Relaxed structures from a DFT study of the basal 30° Shockley partial in ZnO (P63mc)

They can include metastable forms and reference structures, such as a clean host or a free molecule. Learned potentials proposed many of the starting structures, and made any amorphous part.

A clean dipole's atoms and cell (144 O and 144 Zn atoms), relaxed in r2SCAN:
288
Lattice="17.3409 -15.6416 0.6979 16.3657 15.6417 -1.0039 0 0 6.4705" pbc="T T T"
O 23.176 4.913 -0.47
Zn 23.166 8.176 -0.508
O 17.619 4.904 -0.355
Zn 13.832 5.497 -0.369
Zn 19.472 5.547 -0.389
O 13.827 7.494 -0.381
O 19.465 7.512 -0.422
Zn 11.948 8.079 -0.426
Zn 17.593 8.142 -0.38
O 11.964 10.084 -0.401
O 17.608 10.114 -0.361
Zn 13.852 10.686 -0.361
Zn 19.474 10.778 -0.399
Zn 17.66 2.931 -0.289
O 13.882 12.675 -0.305
O 19.507 12.745 -0.344
Zn 17.647 13.356 -0.306
O 23.413 -0.352 -0.186
Zn 19.648 0.295 -0.17
Zn 14.075 0.357 -0.137
Zn 23.577 -2.369 0.05
Zn 17.89 -2.298 -0.031
O 23.629 -5.507 0.095
Zn 12.313 -2.214 0.071
O 12.372 -5.535 0.191
Zn 25.505 -4.919 0.226
O 25.478 -2.883 0.3
Zn 8.67 -4.89 0.373
O 8.664 -2.961 0.366
Zn 29.358 -2.372 0.367
O 6.797 -5.521 0.521
O 29.512 -0.384 0.519
Zn 33.231 0.304 0.511
Zn 6.865 -2.222 0.568
Zn 27.716 0.296 0.578
O 1.378 -0.307 0.813
O 6.927 -0.266 0.786
Zn 5.106 0.375 0.814
O 27.769 2.249 0.779
Zn 3.389 2.958 0.928
O 5.254 2.361 0.952
Zn 9.137 2.853 1.027
Zn 25.974 3 1.001
O 25.956 4.928 0.999
O 9.119 4.883 1.069
Zn 22.243 5.573 1.147
O 22.245 7.519 1.109
Zn 9.12 8.104 1.114
O 11.026 2.304 1.212
O 22.31 2.253 1.214
O 14.807 4.92 1.249
O 20.405 4.887 1.229
Zn 10.998 5.469 1.18
O 10.987 7.486 1.191
O 16.66 7.509 1.238
Zn 14.778 8.1 1.237
Zn 20.383 8.176 1.196
O 20.395 10.135 1.218
O 16.743 2.307 1.327
Zn 14.851 2.936 1.313
Zn 20.427 2.925 1.298
Zn 16.67 5.531 1.263
O 14.797 10.088 1.256
Zn 16.67 10.729 1.257
O 16.707 12.708 1.311
Zn 14.84 13.304 1.314
Zn 11.142 0.274 1.376
Zn 22.399 0.298 1.407
O 20.594 -0.358 1.452
O 15.033 -0.281 1.487
Zn 16.872 0.33 1.465
O 16.966 -13.359 1.63
O 16.972 -2.917 1.586
Zn 15.09 -2.25 1.618
Zn 20.711 -2.344 1.596
Zn 15.113 -12.732 1.68
O 15.146 -10.766 1.74
O 20.77 -10.699 1.673
Zn 17.014 -10.105 1.686
Zn 22.66 -10.101 1.7
O 17.024 -8.135 1.693
O 22.666 -8.101 1.728
Zn 15.157 -7.487 1.739
Zn 20.786 -7.512 1.688
O 15.147 -5.525 1.712
O 20.781 -5.521 1.661
Zn 17.002 -4.888 1.662
Zn 22.652 -4.934 1.711
O 11.447 -2.929 1.692
O 22.616 -2.927 1.668
Zn 11.464 -10.087 1.841
O 11.458 -8.143 1.83
O 26.459 -5.516 1.84
Zn 11.444 -4.866 1.808
Zn 28.36 -4.961 1.916
Zn 26.499 -2.371 1.923
Zn 9.599 -7.484 1.977
O 9.598 -5.543 1.991
O 28.367 -2.957 1.983
Zn 9.578 -2.257 1.964
Zn 5.898 -4.84 2.139
O 32.299 -0.355 2.126
Zn 30.458 0.273 2.141
O 5.919 -2.886 2.185
O 26.705 -0.358 2.169
Zn 4.078 -2.24 2.279
O 9.651 -0.392 2.307
O 30.543 2.245 2.29
O 4.157 -0.268 2.426
Zn 2.309 0.349 2.433
Zn 7.932 0.346 2.428
Zn 28.715 2.918 2.401
Zn 25.063 0.426 2.617
O 8.108 2.343 2.639
O 25.036 2.331 2.617
Zn 6.246 2.948 2.575
O 6.267 4.945 2.62
Zn 25.025 5.579 2.616
O 25.027 7.52 2.59
Zn 8.172 5.488 2.688
O 8.161 7.508 2.731
Zn 23.166 8.176 2.727
Zn 11.994 2.869 2.835
Zn 23.158 2.974 2.833
O 11.967 4.887 2.796
O 23.176 4.913 2.765
Zn 19.472 5.547 2.846
O 19.465 7.512 2.813
Zn 11.948 8.079 2.809
O 11.964 10.084 2.834
Zn 19.474 10.778 2.837
O 13.915 2.342 2.928
O 19.539 2.266 2.915
Zn 17.66 2.931 2.946
O 17.619 4.904 2.88
Zn 13.832 5.497 2.867
O 13.827 7.494 2.854
Zn 17.593 8.142 2.856
O 17.608 10.114 2.875
Zn 13.852 10.686 2.874
O 13.882 12.675 2.931
O 19.507 12.745 2.891
Zn 17.647 13.356 2.93
O 23.413 -0.352 3.049
O 12.272 -0.268 3.123
O 17.808 -0.321 3.086
Zn 19.648 0.295 3.066
Zn 14.075 0.357 3.098
O 19.77 -13.31 3.241
O 14.196 -2.902 3.236
O 19.778 -2.937 3.213
Zn 17.89 -2.298 3.204
Zn 17.906 -12.708 3.25
O 17.947 -10.732 3.303
Zn 19.823 -10.098 3.291
O 19.834 -8.114 3.306
Zn 17.957 -7.502 3.31
Zn 23.634 -7.52 3.345
O 17.95 -5.526 3.281
O 23.629 -5.507 3.331
Zn 14.213 -4.859 3.328
Zn 19.815 -4.921 3.278
Zn 23.577 -2.369 3.285
Zn 12.313 -2.214 3.307
Zn 14.233 -10.108 3.358
O 14.238 -8.15 3.357
Zn 12.38 -7.48 3.448
O 12.372 -5.535 3.426
O 12.363 -10.771 3.46
Zn 25.505 -4.919 3.462
O 25.478 -2.883 3.536
Zn 8.67 -4.89 3.608
O 8.664 -2.961 3.601
Zn 29.358 -2.372 3.602
Zn 33.231 0.304 3.746
O 6.797 -5.521 3.757
Zn 6.865 -2.222 3.803
O 29.512 -0.384 3.754
Zn 27.716 0.296 3.813
O 1.378 -0.307 4.048
O 6.927 -0.266 4.022
Zn 5.106 0.375 4.049
O 27.769 2.249 4.015
O 5.254 2.361 4.188
Zn 3.389 2.958 4.164
Zn 25.974 3 4.236
O 25.956 4.928 4.234
Zn 9.137 2.853 4.262
O 9.119 4.883 4.304
O 22.245 7.519 4.344
Zn 9.12 8.104 4.349
O 11.026 2.304 4.447
O 22.31 2.253 4.449
Zn 10.998 5.469 4.415
Zn 22.243 5.573 4.382
O 10.987 7.486 4.426
Zn 20.383 8.176 4.431
Zn 14.851 2.936 4.548
Zn 20.427 2.925 4.533
O 14.807 4.92 4.484
O 20.405 4.887 4.464
Zn 16.67 5.531 4.498
O 16.66 7.509 4.473
Zn 14.778 8.1 4.472
O 14.797 10.088 4.491
O 20.395 10.135 4.454
Zn 16.67 10.729 4.493
O 16.707 12.707 4.546
Zn 14.84 13.304 4.549
Zn 11.142 0.274 4.611
Zn 22.399 0.298 4.643
O 16.743 2.307 4.562
O 20.594 -0.358 4.687
O 15.033 -0.281 4.723
Zn 16.872 0.33 4.7
O 16.972 -2.917 4.822
Zn 20.711 -2.344 4.831
O 16.966 -13.359 4.865
Zn 15.113 -12.732 4.915
O 20.77 -10.699 4.909
Zn 17.014 -10.105 4.921
Zn 22.66 -10.101 4.936
O 17.024 -8.135 4.928
Zn 20.786 -7.512 4.923
O 15.147 -5.525 4.947
O 20.781 -5.521 4.897
Zn 17.002 -4.888 4.897
Zn 22.652 -4.934 4.947
O 11.447 -2.929 4.927
O 22.616 -2.927 4.903
Zn 15.09 -2.25 4.854
O 15.146 -10.766 4.975
O 22.666 -8.101 4.964
Zn 15.157 -7.487 4.975
Zn 11.444 -4.866 5.043
Zn 11.464 -10.087 5.077
O 11.458 -8.143 5.065
O 26.459 -5.516 5.076
Zn 9.599 -7.484 5.212
O 9.598 -5.543 5.226
Zn 28.36 -4.961 5.151
O 28.367 -2.957 5.218
Zn 26.499 -2.371 5.158
Zn 9.578 -2.257 5.199
Zn 5.898 -4.84 5.375
O 5.919 -2.886 5.42
O 26.705 -0.358 5.405
O 32.299 -0.355 5.361
Zn 30.458 0.273 5.376
Zn 4.078 -2.24 5.514
O 9.651 -0.392 5.542
O 30.543 2.245 5.526
Zn 28.715 2.918 5.636
O 4.157 -0.268 5.661
Zn 2.309 0.349 5.669
Zn 7.932 0.346 5.663
Zn 6.246 2.948 5.81
O 25.027 7.52 5.825
Zn 25.063 0.426 5.853
O 8.108 2.343 5.875
O 25.036 2.331 5.852
O 6.267 4.945 5.855
Zn 8.172 5.488 5.923
Zn 25.025 5.579 5.851
O 11.967 4.887 6.032
O 8.161 7.508 5.966
O 19.539 2.266 6.15
Zn 11.994 2.869 6.07
Zn 23.158 2.974 6.068
O 13.915 2.342 6.163
O 17.808 -0.321 6.322
O 19.778 -2.937 6.448
O 12.272 -0.268 6.359
O 19.77 -13.31 6.476
Zn 17.906 -12.708 6.485
O 17.947 -10.732 6.539
Zn 19.823 -10.098 6.526
O 19.834 -8.114 6.541
Zn 17.957 -7.502 6.545
O 17.95 -5.526 6.516
Zn 19.815 -4.921 6.513
O 14.196 -2.902 6.472
Zn 14.233 -10.108 6.593
O 14.238 -8.15 6.592
Zn 23.634 -7.52 6.58
Zn 14.213 -4.859 6.563
O 12.363 -10.771 6.695
Zn 12.38 -7.48 6.683

A clean dipole's atoms and cell (144 O and 144 Zn atoms), relaxed in r2SCAN:
288
Lattice="17.2604 -15.6399 0.5587 16.4527 15.6399 -0.8469 0 0 6.4705" pbc="T T T"
Zn 24.148 8.151 -0.501
Zn 20.448 5.516 -0.356
O 9.162 7.507 -0.378
O 20.44 7.474 -0.39
Zn 20.461 10.772 -0.364
Zn 18.628 2.906 -0.252
O 12.974 4.95 -0.315
O 18.593 4.876 -0.302
Zn 14.846 5.539 -0.287
O 14.831 7.523 -0.297
Zn 12.953 8.118 -0.315
Zn 18.582 8.142 -0.322
O 12.965 10.116 -0.288
O 18.59 10.107 -0.292
Zn 14.855 10.718 -0.267
O 24.343 -0.369 -0.19
Zn 20.58 0.262 -0.173
O 14.883 12.702 -0.194
Zn 18.647 13.371 -0.221
Zn 15.021 0.352 -0.139
Zn 24.498 -2.387 0.033
Zn 13.212 -2.227 -0.011
O 24.548 -5.531 0.068
O 9.572 -2.922 0.059
Zn 9.551 -4.858 0.172
Zn 26.418 -4.92 0.208
O 7.707 -5.549 0.342
O 26.4 -2.883 0.29
Zn 7.695 -2.266 0.297
Zn 30.28 -2.346 0.351
O 4.035 -2.912 0.534
O 30.448 -0.361 0.533
O 7.783 -0.405 0.613
Zn 28.65 0.313 0.593
O 2.297 -0.297 0.803
Zn 0.456 0.326 0.815
Zn 6.077 0.33 0.815
O 28.733 2.263 0.814
Zn 4.41 2.92 0.99
Zn 26.935 3.001 1.033
O 26.932 4.93 1.022
O 6.274 2.327 1.052
Zn 6.338 5.468 1.104
O 23.223 7.494 1.116
O 23.271 2.232 1.235
O 10.137 4.913 1.223
Zn 23.215 5.55 1.167
Zn 10.111 8.115 1.24
Zn 21.355 8.14 1.229
Zn 10.162 2.897 1.259
Zn 21.389 2.895 1.321
O 15.795 4.919 1.331
O 21.38 4.855 1.262
Zn 12 5.528 1.303
Zn 17.662 5.529 1.316
O 11.991 7.531 1.302
O 17.649 7.5 1.296
Zn 15.782 8.132 1.322
O 21.359 10.089 1.253
Zn 12.016 10.703 1.331
Zn 17.671 10.748 1.326
O 21.526 -0.388 1.448
Zn 23.331 0.274 1.407
O 17.712 2.278 1.365
O 12.079 2.367 1.351
Zn 15.839 2.94 1.378
O 15.792 10.111 1.35
O 17.701 12.719 1.395
Zn 15.844 13.331 1.425
O 17.851 -13.336 1.529
O 15.95 -0.298 1.481
O 10.415 -0.247 1.522
Zn 17.805 0.301 1.463
Zn 12.224 0.38 1.495
Zn 16 -12.712 1.567
O 16.037 -10.742 1.636
O 21.695 -10.725 1.606
Zn 17.917 -10.11 1.598
O 17.923 -8.133 1.62
Zn 21.713 -7.558 1.635
Zn 16.059 -7.488 1.647
O 21.702 -5.557 1.62
O 16.048 -5.518 1.629
Zn 17.917 -4.915 1.603
O 12.315 -2.876 1.607
O 17.883 -2.937 1.551
Zn 21.635 -2.377 1.572
Zn 16.009 -2.275 1.565
Zn 12.348 -10.063 1.723
O 23.59 -8.153 1.696
O 12.348 -8.115 1.714
Zn 23.571 -4.961 1.684
Zn 12.32 -4.831 1.689
O 23.538 -2.951 1.651
Zn 10.43 -2.199 1.674
Zn 10.483 -7.462 1.824
O 10.483 -5.519 1.791
O 27.378 -5.504 1.822
O 6.781 -2.975 1.937
Zn 27.42 -2.361 1.913
Zn 6.774 -4.904 1.96
O 29.289 -2.935 1.967
O 33.232 -0.33 2.14
Zn 4.982 -2.241 2.152
O 27.639 -0.35 2.182
Zn 31.395 0.299 2.156
O 5.066 -0.289 2.397
Zn 3.247 0.348 2.427
Zn 29.679 2.938 2.437
Zn 25.994 0.421 2.639
O 3.414 2.332 2.602
O 25.997 2.326 2.649
Zn 26 5.576 2.639
Zn 7.302 2.843 2.676
O 7.292 4.876 2.721
Zn 24.148 8.151 2.734
O 24.152 4.898 2.786
Zn 9.165 5.486 2.842
O 20.44 7.474 2.846
O 20.5 2.234 2.938
O 9.198 2.323 2.871
Zn 24.117 2.959 2.854
O 12.974 4.95 2.92
O 18.593 4.876 2.934
Zn 14.846 5.539 2.948
Zn 20.448 5.516 2.879
O 9.162 7.507 2.857
O 14.831 7.523 2.939
Zn 12.953 8.118 2.92
Zn 18.582 8.142 2.914
O 12.965 10.116 2.947
O 18.59 10.107 2.943
Zn 20.461 10.772 2.871
O 24.343 -0.369 3.045
Zn 9.32 0.3 3.041
O 14.907 2.332 2.994
Zn 18.628 2.906 2.983
Zn 13.019 2.961 2.971
Zn 14.855 10.718 2.969
O 14.883 12.702 3.041
Zn 18.647 13.371 3.014
O 18.734 -0.351 3.083
O 13.176 -0.256 3.118
Zn 20.58 0.262 3.063
Zn 15.021 0.352 3.096
O 15.055 -13.37 3.18
Zn 18.814 -12.707 3.151
O 18.853 -10.727 3.216
Zn 20.746 -10.133 3.224
Zn 18.875 -7.527 3.237
O 18.863 -5.543 3.222
Zn 20.737 -4.96 3.236
Zn 15.113 -4.864 3.245
O 20.698 -2.97 3.189
O 15.089 -2.896 3.183
Zn 18.815 -2.332 3.169
Zn 13.212 -2.227 3.224
O 13.248 -10.746 3.342
Zn 15.121 -10.09 3.254
O 15.124 -8.126 3.265
O 20.748 -8.14 3.253
Zn 24.544 -7.55 3.313
Zn 13.267 -7.452 3.332
O 13.255 -5.496 3.308
O 24.548 -5.531 3.303
O 9.572 -2.922 3.294
Zn 24.498 -2.387 3.268
O 9.562 -8.124 3.442
Zn 9.551 -4.858 3.407
Zn 26.418 -4.92 3.444
O 26.4 -2.883 3.525
Zn 7.695 -2.266 3.532
O 7.707 -5.549 3.577
Zn 30.28 -2.346 3.586
O 4.035 -2.912 3.769
O 7.783 -0.405 3.848
O 30.448 -0.361 3.768
Zn 28.65 0.313 3.828
O 2.297 -0.297 4.038
Zn 0.456 0.326 4.05
O 28.733 2.263 4.05
Zn 6.077 0.33 4.05
Zn 4.41 2.92 4.225
O 6.274 2.327 4.287
Zn 26.935 3.001 4.269
O 26.932 4.93 4.257
Zn 6.338 5.468 4.34
Zn 23.215 5.55 4.403
O 23.223 7.494 4.351
O 23.271 2.232 4.47
Zn 10.162 2.897 4.494
O 10.137 4.913 4.458
O 21.38 4.855 4.498
Zn 12 5.528 4.538
O 11.991 7.531 4.537
O 17.649 7.5 4.531
Zn 10.111 8.115 4.475
Zn 21.355 8.14 4.464
O 21.359 10.089 4.488
Zn 23.331 0.274 4.642
O 17.712 2.278 4.6
O 12.079 2.367 4.586
Zn 15.839 2.94 4.613
Zn 21.389 2.895 4.556
O 15.795 4.919 4.566
Zn 17.662 5.529 4.551
Zn 15.782 8.132 4.557
O 15.792 10.111 4.586
Zn 12.016 10.703 4.566
Zn 17.671 10.748 4.561
O 17.701 12.719 4.63
O 21.526 -0.388 4.683
O 15.95 -0.298 4.716
Zn 17.805 0.301 4.698
Zn 12.224 0.38 4.731
Zn 15.844 13.331 4.66
O 17.851 -13.336 4.764
Zn 16 -12.712 4.802
O 21.695 -10.725 4.841
Zn 17.917 -10.11 4.833
Zn 17.917 -4.915 4.838
O 12.315 -2.876 4.842
O 17.883 -2.937 4.787
Zn 21.635 -2.377 4.807
Zn 16.009 -2.275 4.8
O 10.415 -0.247 4.757
O 16.037 -10.742 4.872
O 23.59 -8.153 4.931
O 12.348 -8.115 4.95
O 17.923 -8.133 4.855
Zn 21.713 -7.558 4.87
Zn 16.059 -7.488 4.882
O 21.702 -5.557 4.855
O 16.048 -5.518 4.864
Zn 23.571 -4.961 4.92
Zn 12.32 -4.831 4.924
O 23.538 -2.951 4.886
Zn 10.43 -2.199 4.909
Zn 12.348 -10.063 4.959
O 10.483 -5.519 5.026
Zn 10.483 -7.462 5.059
O 27.378 -5.504 5.058
Zn 27.42 -2.361 5.148
Zn 6.774 -4.904 5.195
O 6.781 -2.975 5.172
O 29.289 -2.935 5.202
Zn 4.982 -2.241 5.387
O 27.639 -0.35 5.417
O 33.232 -0.33 5.375
Zn 31.395 0.299 5.391
O 5.066 -0.289 5.632
Zn 3.247 0.348 5.663
Zn 29.679 2.938 5.672
O 3.414 2.332 5.837
Zn 25.994 0.421 5.874
O 25.997 2.326 5.884
Zn 7.302 2.843 5.911
Zn 26 5.576 5.874
O 7.292 4.876 5.956
O 24.152 4.898 6.021
O 9.198 2.323 6.106
Zn 24.117 2.959 6.089
Zn 9.165 5.486 6.077
O 20.5 2.234 6.174
O 14.907 2.332 6.229
Zn 13.019 2.961 6.207
O 18.734 -0.351 6.318
Zn 9.32 0.3 6.277
O 15.055 -13.37 6.415
Zn 18.814 -12.707 6.386
O 20.698 -2.97 6.424
O 15.089 -2.896 6.418
Zn 18.815 -2.332 6.404
O 13.176 -0.256 6.353
O 18.853 -10.727 6.451
Zn 15.121 -10.09 6.489
Zn 20.746 -10.133 6.459
O 15.124 -8.126 6.5
O 20.748 -8.14 6.488
Zn 24.544 -7.55 6.548
Zn 18.875 -7.527 6.472
O 13.255 -5.496 6.543
O 18.863 -5.543 6.457
Zn 20.737 -4.96 6.472
Zn 15.113 -4.864 6.48
O 13.248 -10.746 6.577
Zn 13.267 -7.452 6.567
O 9.562 -8.124 6.677

The stacking fault alone (6 O and 6 Zn atoms), relaxed in r2SCAN:
12
Lattice="2.8018 0 1.6176 -0.9339 15.6536 -1.6176 0 0 3.2352" pbc="T T T"
Zn -0.467 10.749 0.809
O -0.467 12.724 0.809
Zn 2.335 0.317 2.426
O 2.335 2.297 2.426
Zn 0.467 2.93 2.426
O 0.467 4.905 2.426
Zn 2.335 5.536 2.426
O 2.335 7.511 2.426
Zn 0.467 8.142 2.426
O 0.467 10.118 2.426
Zn 0.467 13.357 2.426
O 0.467 15.337 2.426

A clean dipole's atoms and cell (144 O and 144 Zn atoms), relaxed in r2SCAN:
288
Lattice="16.8046 -15.634 -0.0242 16.7989 15.634 -0.0345 0 0 6.4705" pbc="T T T"
O 17.735 -13.342 1.584
Zn 15.867 -12.714 1.589
O 15.866 -10.736 1.588
O 21.467 -10.736 1.579
Zn 12.133 -10.109 1.593
Zn 17.734 -10.109 1.584
O 12.133 -8.131 1.592
O 17.734 -8.131 1.582
O 23.334 -8.131 1.573
Zn 10.266 -7.503 1.597
Zn 15.866 -7.503 1.587
Zn 21.467 -7.503 1.578
O 10.264 -5.525 1.597
O 15.865 -5.525 1.587
O 21.466 -5.525 1.578
O 27.066 -5.525 1.568
Zn 6.531 -4.897 1.602
Zn 12.132 -4.897 1.592
Zn 17.732 -4.897 1.582
Zn 23.333 -4.897 1.573
O 6.532 -2.919 1.601
O 12.132 -2.919 1.591
O 17.733 -2.919 1.581
O 23.333 -2.919 1.571
O 28.934 -2.919 1.562
Zn 4.664 -2.291 1.606
Zn 10.265 -2.291 1.596
Zn 15.865 -2.292 1.586
Zn 21.466 -2.292 1.576
Zn 27.067 -2.292 1.567
O 4.663 -0.313 1.605
O 10.264 -0.313 1.595
O 15.864 -0.314 1.586
O 21.465 -0.314 1.576
O 27.065 -0.313 1.566
O 32.666 -0.313 1.556
Zn 0.93 0.314 1.61
Zn 6.53 0.314 1.6
Zn 12.131 0.314 1.591
Zn 17.731 0.314 1.581
Zn 23.332 0.314 1.571
Zn 28.933 0.314 1.561
O 6.531 2.292 1.599
O 12.131 2.292 1.589
O 17.732 2.292 1.579
O 23.332 2.292 1.569
O 28.933 2.292 1.56
Zn 4.663 2.92 1.604
Zn 10.264 2.92 1.594
Zn 15.865 2.92 1.584
Zn 21.465 2.92 1.574
Zn 27.066 2.92 1.565
O 10.263 4.898 1.593
O 15.864 4.898 1.583
O 21.464 4.898 1.574
O 27.065 4.898 1.564
Zn 6.53 5.525 1.598
Zn 12.13 5.525 1.588
Zn 17.731 5.525 1.578
Zn 23.331 5.525 1.569
O 12.13 7.503 1.587
O 17.731 7.503 1.577
O 23.332 7.503 1.568
Zn 10.263 8.131 1.592
Zn 15.864 8.131 1.582
Zn 21.464 8.131 1.573
O 15.862 10.109 1.582
O 21.463 10.109 1.573
Zn 12.129 10.737 1.587
Zn 17.73 10.737 1.577
O 17.73 12.715 1.576
Zn 15.863 13.342 1.581
O 14.934 -13.342 3.207
Zn 18.668 -12.714 3.202
O 13.066 -10.736 3.211
O 18.667 -10.736 3.201
Zn 14.933 -10.109 3.206
Zn 20.534 -10.109 3.196
O 9.333 -8.131 3.215
O 14.933 -8.131 3.205
O 20.534 -8.13 3.195
Zn 13.066 -7.503 3.21
Zn 18.667 -7.503 3.2
Zn 24.267 -7.503 3.19
O 7.464 -5.525 3.22
O 13.065 -5.525 3.21
O 18.665 -5.525 3.2
O 24.266 -5.525 3.19
Zn 9.331 -4.897 3.215
Zn 14.932 -4.897 3.205
Zn 20.533 -4.897 3.195
Zn 26.133 -4.897 3.185
O 3.731 -2.919 3.223
O 9.332 -2.919 3.213
O 14.932 -2.919 3.204
O 20.533 -2.919 3.194
O 26.134 -2.919 3.184
Zn 7.464 -2.291 3.218
Zn 13.065 -2.292 3.209
Zn 18.666 -2.292 3.199
Zn 24.266 -2.292 3.189
Zn 29.867 -2.292 3.179
O 1.863 -0.313 3.228
O 7.463 -0.313 3.218
O 13.064 -0.313 3.208
O 18.664 -0.314 3.198
O 24.265 -0.313 3.189
O 29.865 -0.313 3.179
Zn 3.73 0.314 3.223
Zn 9.331 0.314 3.213
Zn 14.931 0.314 3.203
Zn 20.532 0.314 3.194
Zn 26.133 0.314 3.184
Zn 31.733 0.314 3.174
O 3.73 2.292 3.221
O 9.331 2.292 3.212
O 14.932 2.292 3.202
O 20.532 2.292 3.192
O 26.133 2.292 3.182
Zn 7.464 2.92 3.216
Zn 13.064 2.92 3.207
Zn 18.665 2.92 3.197
Zn 24.265 2.92 3.187
Zn 29.866 2.92 3.177
O 7.463 4.898 3.216
O 13.063 4.898 3.206
O 18.664 4.898 3.196
O 24.264 4.898 3.186
Zn 9.33 5.525 3.211
Zn 14.931 5.525 3.201
Zn 20.531 5.525 3.191
Zn 26.132 5.525 3.181
O 9.33 7.503 3.21
O 14.931 7.503 3.2
O 20.531 7.503 3.19
Zn 13.063 8.131 3.205
Zn 18.664 8.131 3.195
Zn 24.265 8.131 3.185
O 13.062 10.109 3.205
O 18.663 10.109 3.195
Zn 14.929 10.737 3.2
Zn 20.53 10.737 3.19
O 14.929 12.715 3.199
Zn 18.663 13.342 3.194
O 17.735 -13.342 4.82
Zn 15.867 -12.714 4.824
O 15.866 -10.736 4.824
O 21.467 -10.736 4.814
Zn 12.133 -10.109 4.829
Zn 17.734 -10.109 4.819
O 12.133 -8.131 4.828
O 17.734 -8.131 4.818
O 23.334 -8.13 4.808
Zn 10.266 -7.503 4.833
Zn 15.866 -7.503 4.823
Zn 21.467 -7.503 4.813
O 10.265 -5.525 4.832
O 15.865 -5.525 4.823
O 21.466 -5.525 4.813
O 27.066 -5.525 4.803
Zn 6.531 -4.897 4.837
Zn 12.132 -4.897 4.828
Zn 17.732 -4.897 4.818
Zn 23.333 -4.898 4.808
O 6.532 -2.919 4.836
O 12.132 -2.919 4.826
O 17.733 -2.919 4.816
O 23.333 -2.919 4.807
O 28.934 -2.919 4.797
Zn 4.664 -2.292 4.841
Zn 10.265 -2.292 4.831
Zn 15.865 -2.292 4.821
Zn 21.466 -2.292 4.811
Zn 27.067 -2.292 4.802
O 4.663 -0.313 4.841
O 10.264 -0.313 4.831
O 15.864 -0.314 4.821
O 21.465 -0.314 4.811
O 27.065 -0.314 4.802
O 32.666 -0.313 4.792
Zn 0.93 0.314 4.846
Zn 6.53 0.314 4.836
Zn 12.131 0.314 4.826
Zn 17.731 0.314 4.816
Zn 23.332 0.314 4.806
Zn 28.933 0.314 4.797
O 6.531 2.292 4.834
O 12.131 2.292 4.824
O 17.732 2.292 4.814
O 23.332 2.292 4.805
O 28.933 2.292 4.795
Zn 4.663 2.92 4.839
Zn 10.264 2.92 4.829
Zn 15.865 2.92 4.819
Zn 21.465 2.92 4.81
Zn 27.066 2.92 4.8
O 10.263 4.898 4.828
O 15.864 4.898 4.819
O 21.464 4.898 4.809
O 27.065 4.898 4.799
Zn 6.53 5.525 4.833
Zn 12.13 5.525 4.823
Zn 17.731 5.525 4.814
Zn 23.331 5.526 4.804
O 12.13 7.503 4.822
O 17.731 7.503 4.813
O 23.332 7.503 4.803
Zn 10.263 8.131 4.827
Zn 15.864 8.131 4.818
Zn 21.464 8.131 4.808
O 15.862 10.109 4.817
O 21.463 10.109 4.808
Zn 12.129 10.737 4.822
Zn 17.73 10.737 4.813
O 17.73 12.715 4.811
Zn 15.863 13.342 4.816
O 14.934 -13.342 6.442
Zn 18.668 -12.714 6.437
O 13.066 -10.736 6.446
O 18.667 -10.736 6.436
Zn 14.933 -10.109 6.441
Zn 20.534 -10.109 6.432
O 14.933 -8.131 6.44
O 20.534 -8.13 6.431
Zn 13.066 -7.503 6.445
Zn 18.667 -7.503 6.435
Zn 24.267 -7.503 6.426
O 13.065 -5.525 6.445
O 18.665 -5.525 6.435
O 24.266 -5.525 6.426
Zn 14.932 -4.897 6.44
Zn 20.533 -4.897 6.43
Zn 26.133 -4.897 6.421
O 9.332 -2.919 6.449
O 14.932 -2.919 6.439
O 20.533 -2.919 6.429
O 26.134 -2.919 6.419
Zn 13.065 -2.292 6.444
Zn 18.666 -2.292 6.434
Zn 24.266 -2.292 6.424
Zn 29.867 -2.292 6.415
O 13.064 -0.313 6.443
O 18.664 -0.314 6.434
O 24.265 -0.314 6.424
O 29.865 -0.314 6.414
Zn 9.33 0.314 6.448
Zn 14.931 0.314 6.439
Zn 20.532 0.314 6.429
Zn 26.132 0.314 6.419
Zn 31.733 0.314 6.409
O 9.331 2.292 6.447
O 14.932 2.292 6.437
O 20.532 2.292 6.427
O 26.133 2.292 6.417
Zn 13.064 2.92 6.442
Zn 18.665 2.92 6.432
Zn 24.265 2.92 6.422
Zn 29.866 2.92 6.413
O 13.063 4.898 6.441
O 18.664 4.898 6.431
O 24.264 4.898 6.422
Zn 9.33 5.525 6.446
Zn 14.931 5.525 6.436
Zn 20.531 5.525 6.426
Zn 26.132 5.526 6.417
O 9.33 7.503 6.445
O 14.931 7.503 6.435
O 20.531 7.503 6.425
Zn 13.063 8.131 6.44
Zn 18.664 8.131 6.43
Zn 24.264 8.131 6.42
O 13.062 10.109 6.44
O 18.663 10.109 6.43
Zn 14.929 10.737 6.435
Zn 20.53 10.737 6.425
O 14.93 12.715 6.434
Zn 18.663 13.342 6.429
O 9.333 -8.131 6.45
O 7.464 -5.525 6.455
Zn 9.332 -4.897 6.45
O 3.731 -2.919 6.459
Zn 7.465 -2.292 6.454
O 1.863 -0.313 6.463
O 7.463 -0.313 6.453
Zn 3.73 0.314 6.458
O 3.73 2.292 6.456
Zn 7.464 2.92 6.451
O 7.463 4.898 6.451
